Relaxed structures from a DFT study of SiH2I2 adsorbed on Ru(0001), with a full layer of H in fcc hollows

They can include metastable forms and reference structures, such as a clean host or a free molecule. Learned potentials proposed many of the starting structures, and made any amorphous part.

A slab (H18I2Ru64Si), relaxed in r2SCAN+rVV10 with the first 32 atoms held:
85
Lattice="10.788 0 0 -5.394 9.3427 0 0 0 28" pbc="T T F"
Ru 0 1.557 5
Ru 2.697 1.557 5
Ru 5.394 1.557 5
Ru 8.091 1.557 5
Ru -1.349 3.893 5
Ru 1.349 3.893 5
Ru 4.045 3.893 5
Ru 6.743 3.893 5
Ru -2.697 6.229 5
Ru 0 6.229 5
Ru 2.697 6.229 5
Ru 5.394 6.229 5
Ru -4.045 8.564 5
Ru -1.349 8.564 5
Ru 1.349 8.564 5
Ru 4.045 8.564 5
Ru 1.349 0.779 7.126
Ru 4.045 0.779 7.126
Ru 6.743 0.779 7.126
Ru 9.44 0.779 7.126
Ru 0 3.114 7.126
Ru 2.697 3.114 7.126
Ru 5.394 3.114 7.126
Ru 8.091 3.114 7.126
Ru -1.349 5.45 7.126
Ru 1.349 5.45 7.126
Ru 4.045 5.45 7.126
Ru 6.743 5.45 7.126
Ru -2.697 7.786 7.126
Ru 0 7.786 7.126
Ru 2.697 7.786 7.126
Ru 5.394 7.786 7.126
Ru 0.004 1.555 9.232
Ru 2.702 1.555 9.236
Ru 5.399 1.554 9.233
Ru 8.097 1.555 9.23
Ru -1.344 3.89 9.231
Ru 1.354 3.89 9.233
Ru 4.05 3.89 9.233
Ru 6.747 3.89 9.233
Ru -2.692 6.226 9.233
Ru 0.004 6.226 9.229
Ru 2.702 6.226 9.233
Ru 5.4 6.225 9.229
Ru -4.04 8.561 9.232
Ru -1.344 8.561 9.231
Ru 1.354 8.561 9.232
Ru 4.05 8.562 9.233
Ru 1.357 0.775 11.339
Ru 4.053 0.778 11.337
Ru 6.75 0.775 11.336
Ru 9.445 0.775 11.337
Ru 0.006 3.111 11.338
Ru 2.706 3.108 11.339
Ru 5.402 3.109 11.338
Ru 8.099 3.11 11.337
Ru -1.34 5.446 11.337
Ru 1.355 5.447 11.336
Ru 4.054 5.446 11.336
Ru 6.749 5.446 11.337
Ru -2.69 7.779 11.336
Ru 0.009 7.779 11.335
Ru 2.704 7.782 11.338
Ru 5.402 7.779 11.337
H -1.336 2.329 12.376
H 1.346 2.328 12.366
H 4.068 2.326 12.374
H 6.752 2.329 12.375
H -2.687 4.667 12.372
H 0.013 4.663 12.376
H 2.709 4.688 12.359
H 5.4 4.663 12.375
H -4.035 7.003 12.376
H -1.338 7.001 12.371
H 1.358 7.002 12.376
H 4.057 7.001 12.374
H -2.691 9.335 12.363
H 0.021 9.334 12.361
H 2.707 9.338 12.374
H 5.395 9.331 12.366
H 1.214 0.704 14.473
I 2.584 3.455 15.434
I -1.283 9.058 15.479
Si 2.09 1.073 15.606
H 1.446 0.828 16.912

A slab (H18I2Ru64Si), relaxed in r2SCAN+rVV10 with the first 32 atoms held:
85
Lattice="10.788 0 0 -5.394 9.3427 0 0 0 28" pbc="T T F"
Ru 0 1.557 5
Ru 2.697 1.557 5
Ru 5.394 1.557 5
Ru 8.091 1.557 5
Ru -1.349 3.893 5
Ru 1.349 3.893 5
Ru 4.045 3.893 5
Ru 6.743 3.893 5
Ru -2.697 6.229 5
Ru 0 6.229 5
Ru 2.697 6.229 5
Ru 5.394 6.229 5
Ru -4.045 8.564 5
Ru -1.349 8.564 5
Ru 1.349 8.564 5
Ru 4.045 8.564 5
Ru 1.349 0.779 7.126
Ru 4.045 0.779 7.126
Ru 6.743 0.779 7.126
Ru 9.44 0.779 7.126
Ru 0 3.114 7.126
Ru 2.697 3.114 7.126
Ru 5.394 3.114 7.126
Ru 8.091 3.114 7.126
Ru -1.349 5.45 7.126
Ru 1.349 5.45 7.126
Ru 4.045 5.45 7.126
Ru 6.743 5.45 7.126
Ru -2.697 7.786 7.126
Ru 0 7.786 7.126
Ru 2.697 7.786 7.126
Ru 5.394 7.786 7.126
Ru 0.005 1.554 9.235
Ru 2.701 1.555 9.231
Ru 5.399 1.555 9.232
Ru 8.097 1.555 9.232
Ru -1.343 3.89 9.23
Ru 1.353 3.89 9.231
Ru 4.051 3.89 9.232
Ru 6.748 3.89 9.232
Ru -2.692 6.224 9.231
Ru 0.005 6.227 9.234
Ru 2.702 6.225 9.233
Ru 5.399 6.226 9.232
Ru -4.04 8.562 9.232
Ru -1.343 8.561 9.234
Ru 1.353 8.562 9.233
Ru 4.05 8.562 9.231
Ru 1.355 0.773 11.336
Ru 4.055 0.775 11.336
Ru 6.75 0.775 11.337
Ru 9.447 0.774 11.339
Ru 0.008 3.111 11.338
Ru 2.704 3.111 11.335
Ru 5.401 3.11 11.338
Ru 8.098 3.11 11.337
Ru -1.341 5.444 11.337
Ru 1.357 5.446 11.338
Ru 4.053 5.445 11.337
Ru 6.75 5.444 11.336
Ru -2.688 7.783 11.337
Ru 0.007 7.781 11.338
Ru 2.705 7.782 11.337
Ru 5.4 7.783 11.338
H 5.404 0.014 12.364
H -1.337 2.329 12.374
H 1.356 2.341 12.366
H 4.054 2.331 12.372
H 6.753 2.33 12.374
H -2.687 4.668 12.375
H 0.009 4.67 12.376
H 2.708 4.665 12.375
H 5.405 4.665 12.374
H -1.347 6.991 12.366
H 1.375 6.994 12.367
H 4.056 7.003 12.374
H 6.743 7 12.365
H -5.388 9.332 12.376
H -2.677 9.328 12.364
H 2.703 9.334 12.375
H -2.895 7.387 14.513
I 0.127 7.997 15.442
I 2.301 1.11 15.486
Si -2.301 8.15 15.631
H -2.695 7.609 16.947

A slab (H18I2Ru64Si), relaxed in rev-vdW-DF2 with the first 32 atoms held:
85
Lattice="10.8452 0 0 -5.4226 9.3922 0 0 0 28.1484" pbc="T T F"
Ru 0 1.565 5.027
Ru 2.711 1.565 5.027
Ru 5.423 1.565 5.027
Ru 8.134 1.565 5.027
Ru -1.356 3.914 5.027
Ru 1.356 3.914 5.027
Ru 4.066 3.914 5.027
Ru 6.779 3.914 5.027
Ru -2.711 6.262 5.027
Ru 0 6.262 5.027
Ru 2.711 6.262 5.027
Ru 5.423 6.262 5.027
Ru -4.066 8.609 5.027
Ru -1.356 8.609 5.027
Ru 1.356 8.609 5.027
Ru 4.066 8.609 5.027
Ru 1.356 0.783 7.164
Ru 4.066 0.783 7.164
Ru 6.779 0.783 7.164
Ru 9.49 0.783 7.164
Ru 0 3.131 7.164
Ru 2.711 3.131 7.164
Ru 5.423 3.131 7.164
Ru 8.134 3.131 7.164
Ru -1.356 5.479 7.164
Ru 1.356 5.479 7.164
Ru 4.066 5.479 7.164
Ru 6.779 5.479 7.164
Ru -2.711 7.827 7.164
Ru 0 7.827 7.164
Ru 2.711 7.827 7.164
Ru 5.423 7.827 7.164
Ru 0.004 1.563 9.28
Ru 2.716 1.563 9.283
Ru 5.427 1.563 9.281
Ru 8.139 1.563 9.279
Ru -1.351 3.911 9.28
Ru 1.361 3.911 9.281
Ru 4.072 3.91 9.281
Ru 6.783 3.911 9.281
Ru -2.707 6.259 9.281
Ru 0.005 6.258 9.278
Ru 2.716 6.259 9.281
Ru 5.428 6.258 9.278
Ru -4.062 8.607 9.28
Ru -1.351 8.607 9.28
Ru 1.361 8.607 9.281
Ru 4.072 8.607 9.281
Ru 1.363 0.779 11.397
Ru 4.074 0.782 11.396
Ru 6.784 0.779 11.396
Ru 9.495 0.78 11.396
Ru 0.006 3.128 11.396
Ru 2.719 3.126 11.397
Ru 5.429 3.126 11.396
Ru 8.141 3.127 11.396
Ru -1.348 5.476 11.396
Ru 1.361 5.476 11.395
Ru 4.074 5.475 11.395
Ru 6.784 5.475 11.396
Ru -2.705 7.821 11.394
Ru 0.007 7.822 11.393
Ru 2.718 7.823 11.397
Ru 5.43 7.822 11.396
H -1.344 2.342 12.443
H 1.355 2.341 12.435
H 4.087 2.339 12.442
H 6.786 2.342 12.442
H -2.702 4.692 12.44
H 0.011 4.689 12.443
H 2.721 4.709 12.431
H 5.428 4.689 12.442
H -4.058 7.041 12.444
H -1.346 7.039 12.44
H 1.364 7.039 12.443
H 4.077 7.038 12.442
H -2.704 9.386 12.432
H 0.017 9.386 12.433
H 2.72 9.388 12.442
H 5.426 9.383 12.436
H 1.24 0.701 14.564
I 2.64 3.455 15.537
I -1.283 9.073 15.591
Si 2.117 1.063 15.711
H 1.464 0.824 17.023

A slab (H18I2Ru64Si), relaxed in vdW-DF2 with the first 32 atoms held:
85
Lattice="11.1785 0 0 -5.5893 9.6809 0 0 0 29.0136" pbc="T T F"
Ru 0 1.613 5.181
Ru 2.795 1.613 5.181
Ru 5.589 1.613 5.181
Ru 8.384 1.613 5.181
Ru -1.398 4.034 5.181
Ru 1.398 4.034 5.181
Ru 4.191 4.034 5.181
Ru 6.987 4.034 5.181
Ru -2.795 6.455 5.181
Ru 0 6.455 5.181
Ru 2.795 6.455 5.181
Ru 5.589 6.455 5.181
Ru -4.191 8.874 5.181
Ru -1.398 8.874 5.181
Ru 1.398 8.874 5.181
Ru 4.191 8.874 5.181
Ru 1.398 0.807 7.384
Ru 4.191 0.807 7.384
Ru 6.987 0.807 7.384
Ru 9.782 0.807 7.384
Ru 0 3.227 7.384
Ru 2.795 3.227 7.384
Ru 5.589 3.227 7.384
Ru 8.384 3.227 7.384
Ru -1.398 5.647 7.384
Ru 1.398 5.647 7.384
Ru 4.191 5.647 7.384
Ru 6.987 5.647 7.384
Ru -2.795 8.068 7.384
Ru 0 8.068 7.384
Ru 2.795 8.068 7.384
Ru 5.589 8.068 7.384
Ru 0.005 1.611 9.565
Ru 2.8 1.611 9.567
Ru 5.595 1.61 9.566
Ru 8.39 1.611 9.566
Ru -1.392 4.031 9.565
Ru 1.403 4.031 9.567
Ru 4.198 4.031 9.566
Ru 6.992 4.031 9.566
Ru -2.789 6.451 9.567
Ru 0.005 6.451 9.565
Ru 2.8 6.451 9.566
Ru 5.595 6.451 9.565
Ru -4.186 8.871 9.565
Ru -1.392 8.871 9.564
Ru 1.403 8.871 9.566
Ru 4.197 8.871 9.566
Ru 1.404 0.803 11.746
Ru 4.199 0.806 11.744
Ru 6.992 0.803 11.747
Ru 9.787 0.804 11.747
Ru 0.006 3.224 11.747
Ru 2.802 3.223 11.745
Ru 5.596 3.223 11.747
Ru 8.39 3.223 11.747
Ru -1.39 5.644 11.748
Ru 1.403 5.644 11.747
Ru 4.199 5.644 11.746
Ru 6.992 5.644 11.748
Ru -2.789 8.062 11.745
Ru 0.007 8.063 11.745
Ru 2.801 8.064 11.748
Ru 5.597 8.063 11.748
H 2.798 0 12.76
H -1.389 2.416 12.771
H 1.396 2.413 12.764
H 4.206 2.412 12.767
H 6.992 2.416 12.771
H -2.788 4.838 12.769
H 0.008 4.835 12.772
H 2.801 4.85 12.762
H 5.592 4.835 12.771
H -4.186 7.258 12.772
H -1.39 7.256 12.767
H 1.403 7.257 12.772
H 4.199 7.257 12.77
H -5.585 9.675 12.767
H 0.01 9.677 12.764
H 2.801 9.678 12.77
H 1.254 0.766 15.135
I 2.885 3.442 16.076
I -1.493 9.154 16.117
Si 2.169 1.055 16.256
H 1.515 0.87 17.564
